Relaxed crystal structures

Mo2Cl7 (Cmm2), relaxed in r2SCAN+U+rVV10:
{"group": "Cmm2", "cell": {"a": 6.802, "b": 11.597, "c": 6.236}, "sites": [["Mo", "4e", 0, 0.1361, 0.487], ["Cl", "2a", 0, 0, 0.7981], ["Cl", "4d", 0.2437, 0, 0.3413], ["Cl", "4c", 0.25, 0.25, 0.6789], ["Cl", "4e", 0, 0.2488, 0.1817]]}

RuMoCl6 (C2), relaxed in r2SCAN+U+rVV10:
{"group": "C2", "cell": {"a": 6.157, "b": 10.565, "c": 6.119, "beta": 109.46}, "sites": [["Mo", "2a", 0, 0.1667, 0], ["Ru", "2a", 0, 0.8292, 0], ["Cl", "4c", 0.23, 0.992, 0.2355], ["Cl", "4c", 0.2592, 0.3277, 0.2369], ["Cl", "4c", 0.2421, 0.6761, 0.2357]]}

Mo2Cl9 (P1), relaxed in r2SCAN+U+rVV10:
{"group": "P1", "cell": {"a": 6.085, "b": 6.163, "c": 8.765, "alpha": 77.25, "beta": 83.49, "gamma": 60.44}, "sites": [["Mo", "1a", 0, 0, 0], ["Mo", "1a", 0.011, 0.1239, 0.6033], ["Cl", "1a", 0.0016, 0.4902, 0.4808], ["Cl", "1a", 0.3097, 0.6302, 0.127], ["Cl", "1a", 0.3114, 0.0515, 0.8074], ["Cl", "1a", 0.3247, 0.8416, 0.4732], ["Cl", "1a", 0.6855, 0.9482, 0.143], ["Cl", "1a", 0.6878, 0.1769, 0.4561], ["Cl", "1a", 0.6955, 0.3508, 0.8029], ["Cl", "1a", 0.9874, 0.279, 0.1291], ["Cl", "1a", 0.9884, 0.7703, 0.8016]]}
